Relaxed crystal structures

CrCd3Al28Sb32 (P-43m), relaxed in r2SCAN+rVV10:
{"group": "P-43m", "cell": {"a": 12.365}, "sites": [["Cr", "1a", 0, 0, 0], ["Cd", "3c", 0, 0.5, 0.5], ["Al", "1b", 0.5, 0.5, 0.5], ["Al", "3d", 0.5, 0, 0], ["Al", "12i", 0.249, 0.249, -0.0006], ["Al", "12i", 0.25, 0.25, 0.4987], ["Sb", "4e", 0.1228, 0.1228, 0.1228], ["Sb", "4e", 0.6251, 0.6251, 0.6251], ["Sb", "12i", 0.3703, 0.3703, 0.1274], ["Sb", "12i", 0.1252, 0.1252, 0.6246]]}

CdAl22SiSb24 (P-42m), relaxed in r2SCAN+rVV10:
{"group": "P-42m", "cell": {"a": 6.164, "c": 37.027}, "sites": [["Si", "1a", 0, 0, 0], ["Al", "1d", 0.5, 0.5, 0], ["Cd", "1b", 0.5, 0.5, 0.5], ["Al", "1c", 0, 0, 0.5], ["Al", "4m", 0, 0.5, 0.0826], ["Al", "2g", 0, 0, 0.1654], ["Al", "2h", 0.5, 0.5, 0.1659], ["Al", "4m", 0, 0.5, 0.2487], ["Al", "2g", 0, 0, 0.3326], ["Al", "2h", 0.5, 0.5, 0.3312], ["Al", "4m", 0, 0.5, 0.4152], ["Sb", "4n", 0.2483, 0.2483, 0.0406], ["Sb", "4n", 0.2497, 0.2497, 0.2066], ["Sb", "4n", 0.253, 0.253, 0.3729], ["Sb", "4n", 0.2421, 0.2421, 0.5441], ["Sb", "4n", 0.2486, 0.2486, 0.7103], ["Sb", "4n", 0.2517, 0.2517, 0.8766]]}

CdAl30SiSb32 (P-42m), relaxed in r2SCAN+rVV10:
{"group": "P-42m", "cell": {"a": 6.162, "c": 49.361}, "sites": [["Si", "1a", 0, 0, 0], ["Al", "1d", 0.5, 0.5, 0], ["Cd", "1b", 0.5, 0.5, 0.5], ["Al", "1c", 0, 0, 0.5], ["Al", "4m", 0, 0.5, 0.0618], ["Al", "2g", 0, 0, 0.124], ["Al", "2h", 0.5, 0.5, 0.1244], ["Al", "4m", 0, 0.5, 0.1865], ["Al", "2g", 0, 0, 0.2489], ["Al", "2h", 0.5, 0.5, 0.2488], ["Al", "4m", 0, 0.5, 0.3112], ["Al", "2g", 0, 0, 0.3741], ["Al", "2h", 0.5, 0.5, 0.373], ["Al", "4m", 0, 0.5, 0.4362], ["Sb", "4n", 0.2491, 0.2491, 0.0305], ["Sb", "4n", 0.2496, 0.2496, 0.155], ["Sb", "4n", 0.2504, 0.2504, 0.2797], ["Sb", "4n", 0.253, 0.253, 0.4044], ["Sb", "4n", 0.242, 0.242, 0.5332], ["Sb", "4n", 0.2485, 0.2485, 0.658], ["Sb", "4n", 0.2499, 0.2499, 0.7826], ["Sb", "4n", 0.2514, 0.2514, 0.9074]]}

Al35Si2Sb35 (P31m), relaxed in r2SCAN+rVV10:
{"group": "P31m", "cell": {"a": 7.524, "c": 42.567}, "sites": [["Si", "1a", 0, 0, 0.0001], ["Al", "2b", "1/3", "2/3", 0.0013], ["Sb", "1a", 0, 0, 0.0617], ["Sb", "2b", "1/3", "2/3", 0.0632], ["Al", "3c", 0.3341, 0, 0.0839], ["Sb", "3c", 0.3316, 0, 0.1461], ["Al", "3c", 0.6657, 0, 0.1675], ["Sb", "3c", 0.6663, 0, 0.2297], ["Al", "1a", 0, 0, 0.251], ["Al", "2b", "1/3", "2/3", 0.2511], ["Sb", "1a", 0, 0, 0.3133], ["Sb", "2b", "1/3", "2/3", 0.3133], ["Al", "3c", 0.3334, 0, 0.3347], ["Sb", "3c", 0.3339, 0, 0.3969], ["Al", "3c", 0.6676, 0, 0.4183], ["Sb", "3c", 0.6705, 0, 0.4805], ["Al", "1a", 0, 0, 0.5052], ["Al", "2b", "1/3", "2/3", 0.501], ["Si", "1a", 0, 0, 0.5626], ["Sb", "2b", "1/3", "2/3", 0.5633], ["Al", "3c", 0.3105, 0, 0.581], ["Sb", "3c", 0.3329, 0, 0.6444], ["Al", "3c", 0.6668, 0, 0.6651], ["Sb", "3c", 0.6664, 0, 0.7283], ["Al", "1a", 0, 0, 0.7488], ["Al", "2b", "1/3", "2/3", 0.7488], ["Sb", "1a", 0, 0, 0.8122], ["Sb", "2b", "1/3", "2/3", 0.812], ["Al", "3c", 0.3338, 0, 0.8326], ["Sb", "3c", 0.3352, 0, 0.8959], ["Al", "3c", 0.6695, 0, 0.9163], ["Sb", "3c", 0.6696, 0, 0.9796]]}

TiCdAl38Sb40 (P-42m), relaxed in r2SCAN+rVV10:
{"group": "P-42m", "cell": {"a": 6.157, "c": 61.945}, "sites": [["Ti", "1a", 0, 0, 0], ["Al", "1d", 0.5, 0.5, 0], ["Cd", "1b", 0.5, 0.5, 0.5], ["Al", "1c", 0, 0, 0.5], ["Al", "4m", 0, 0.5, 0.051], ["Al", "2g", 0, 0, 0.1009], ["Al", "2h", 0.5, 0.5, 0.1005], ["Al", "4m", 0, 0.5, 0.1504], ["Al", "2g", 0, 0, 0.2001], ["Al", "2h", 0.5, 0.5, 0.2001], ["Al", "4m", 0, 0.5, 0.2498], ["Al", "2g", 0, 0, 0.2996], ["Al", "2h", 0.5, 0.5, 0.2995], ["Al", "4m", 0, 0.5, 0.3492], ["Al", "2g", 0, 0, 0.3994], ["Al", "2h", 0.5, 0.5, 0.3986], ["Al", "4m", 0, 0.5, 0.4489], ["Sb", "4n", 0.2528, 0.2528, 0.0259], ["Sb", "4n", 0.2507, 0.2507, 0.1255], ["Sb", "4n", 0.2501, 0.2501, 0.2249], ["Sb", "4n", 0.2504, 0.2504, 0.3243], ["Sb", "4n", 0.2528, 0.2528, 0.4237], ["Sb", "4n", 0.2419, 0.2419, 0.5265], ["Sb", "4n", 0.2486, 0.2486, 0.626], ["Sb", "4n", 0.2498, 0.2498, 0.7254], ["Sb", "4n", 0.2498, 0.2498, 0.8248], ["Sb", "4n", 0.2485, 0.2485, 0.9242]]}

TiCdAl38Sb40 (P-4), relaxed in r2SCAN+rVV10:
{"group": "P-4", "cell": {"a": 9.757, "c": 24.666}, "sites": [["Ti", "1a", 0, 0, 0], ["Cd", "1b", 0, 0, 0.5], ["Al", "4h", 0.2015, 0.4017, 0.0006], ["Al", "4h", 0.1993, 0.4027, 0.4989], ["Al", "2e", 0, 0, 0.2514], ["Al", "4h", 0.2004, 0.399, 0.2503], ["Al", "4h", 0.2005, 0.3977, 0.7494], ["Al", "2f", 0.5, 0.5, 0.1256], ["Al", "2f", 0.5, 0.5, 0.3758], ["Al", "4h", 0.3011, 0.1017, 0.1261], ["Al", "4h", 0.3009, 0.103, 0.3752], ["Al", "4h", 0.3017, 0.0984, 0.6251], ["Al", "4h", 0.3019, 0.0981, 0.874], ["Sb", "2g", 0, 0.5, 0.0622], ["Sb", "4h", 0.2013, 0.8992, 0.0628], ["Sb", "4h", 0.4004, 0.3002, 0.0628], ["Sb", "2g", 0, 0.5, 0.311], ["Sb", "4h", 0.2, 0.9006, 0.3132], ["Sb", "4h", 0.4022, 0.3008, 0.3118], ["Sb", "2g", 0, 0.5, 0.5624], ["Sb", "4h", 0.2075, 0.8965, 0.5648], ["Sb", "4h", 0.3963, 0.301, 0.5624], ["Sb", "2g", 0, 0.5, 0.812], ["Sb", "4h", 0.1987, 0.8999, 0.8123], ["Sb", "4h", 0.4003, 0.2996, 0.8127]]}

TiCdAl38Sb40 (R3m), relaxed in r2SCAN+rVV10:
{"group": "R3m", "cell": {"a": 8.716, "c": 107.086}, "sites": [["Ti", "3a", 0, 0, 0.0004], ["Al", "3a", 0, 0, 0.0995], ["Al", "3a", 0, 0, 0.1999], ["Al", "3a", 0, 0, 0.3001], ["Al", "3a", 0, 0, 0.4003], ["Cd", "3a", 0, 0, 0.5005], ["Al", "3a", 0, 0, 0.5998], ["Al", "3a", 0, 0, 0.7], ["Al", "3a", 0, 0, 0.8001], ["Al", "3a", 0, 0, 0.9006], ["Al", "9b", 0.4997, 0.5003, 0.0001], ["Al", "9b", 0.5003, 0.4997, 0.1001], ["Al", "9b", 0.5002, 0.4998, 0.2004], ["Al", "9b", 0.4995, 0.5005, 0.2998], ["Al", "9b", 0.4995, 0.5005, 0.4], ["Al", "9b", 0.5007, 0.4993, 0.5], ["Al", "9b", 0.5005, 0.4995, 0.6001], ["Al", "9b", 0.5013, 0.4987, 0.7003], ["Al", "9b", 0.4983, 0.5017, 0.7998], ["Al", "9b", 0.4999, 0.5001, 0.9], ["Sb", "3a", 0, 0, 0.0257], ["Sb", "3a", 0, 0, 0.1242], ["Sb", "3a", 0, 0, 0.225], ["Sb", "3a", 0, 0, 0.3251], ["Sb", "3a", 0, 0, 0.4252], ["Sb", "3a", 0, 0, 0.5262], ["Sb", "3a", 0, 0, 0.6247], ["Sb", "3a", 0, 0, 0.7249], ["Sb", "3a", 0, 0, 0.825], ["Sb", "3a", 0, 0, 0.9255], ["Sb", "9b", 0.5, 0.5, 0.025], ["Sb", "9b", 0.5001, 0.4999, 0.125], ["Sb", "9b", 0.5013, 0.4987, 0.2254], ["Sb", "9b", 0.4986, 0.5014, 0.3248], ["Sb", "9b", 0.4993, 0.5007, 0.4249], ["Sb", "9b", 0.4996, 0.5004, 0.525], ["Sb", "9b", 0.5004, 0.4996, 0.6251], ["Sb", "9b", 0.5005, 0.4995, 0.7252], ["Sb", "9b", 0.4955, 0.5045, 0.8245], ["Sb", "9b", 0.4996, 0.5004, 0.925]]}

HfCdAl38Sb40 (P-42m), relaxed in r2SCAN+rVV10:
{"group": "P-42m", "cell": {"a": 6.163, "c": 62.011}, "sites": [["Hf", "1a", 0, 0, 0], ["Al", "1d", 0.5, 0.5, 0], ["Cd", "1b", 0.5, 0.5, 0.5], ["Al", "1c", 0, 0, 0.5], ["Al", "4m", 0, 0.5, 0.0519], ["Al", "2g", 0, 0, 0.1018], ["Al", "2h", 0.5, 0.5, 0.1012], ["Al", "4m", 0, 0.5, 0.1511], ["Al", "2g", 0, 0, 0.2008], ["Al", "2h", 0.5, 0.5, 0.2007], ["Al", "4m", 0, 0.5, 0.2504], ["Al", "2g", 0, 0, 0.3], ["Al", "2h", 0.5, 0.5, 0.2999], ["Al", "4m", 0, 0.5, 0.3496], ["Al", "2g", 0, 0, 0.3997], ["Al", "2h", 0.5, 0.5, 0.3988], ["Al", "4m", 0, 0.5, 0.4491], ["Sb", "4n", 0.2572, 0.2572, 0.0266], ["Sb", "4n", 0.251, 0.251, 0.1262], ["Sb", "4n", 0.2502, 0.2502, 0.2254], ["Sb", "4n", 0.2504, 0.2504, 0.3246], ["Sb", "4n", 0.2529, 0.2529, 0.4239], ["Sb", "4n", 0.2419, 0.2419, 0.5265], ["Sb", "4n", 0.2485, 0.2485, 0.6258], ["Sb", "4n", 0.2498, 0.2498, 0.725], ["Sb", "4n", 0.2497, 0.2497, 0.8242], ["Sb", "4n", 0.2478, 0.2478, 0.9234]]}

MgAl38SiSb40 (P-42m), relaxed in r2SCAN+rVV10:
{"group": "P-42m", "cell": {"a": 6.161, "c": 61.691}, "sites": [["Si", "1a", 0, 0, 0], ["Al", "1d", 0.5, 0.5, 0], ["Mg", "1b", 0.5, 0.5, 0.5], ["Al", "1c", 0, 0, 0.5], ["Al", "4m", 0, 0.5, 0.0495], ["Al", "2g", 0, 0, 0.0993], ["Al", "2h", 0.5, 0.5, 0.0995], ["Al", "4m", 0, 0.5, 0.1493], ["Al", "2g", 0, 0, 0.1992], ["Al", "2h", 0.5, 0.5, 0.1992], ["Al", "4m", 0, 0.5, 0.2491], ["Al", "2g", 0, 0, 0.299], ["Al", "2h", 0.5, 0.5, 0.2989], ["Al", "4m", 0, 0.5, 0.3489], ["Al", "2g", 0, 0, 0.3992], ["Al", "2h", 0.5, 0.5, 0.3984], ["Al", "4m", 0, 0.5, 0.4489], ["Sb", "4n", 0.2496, 0.2496, 0.0244], ["Sb", "4n", 0.2497, 0.2497, 0.1241], ["Sb", "4n", 0.25, 0.25, 0.2239], ["Sb", "4n", 0.2504, 0.2504, 0.3237], ["Sb", "4n", 0.2529, 0.2529, 0.4235], ["Sb", "4n", 0.2428, 0.2428, 0.5265], ["Sb", "4n", 0.2486, 0.2486, 0.6264], ["Sb", "4n", 0.2498, 0.2498, 0.7262], ["Sb", "4n", 0.25, 0.25, 0.826], ["Sb", "4n", 0.2512, 0.2512, 0.9258]]}
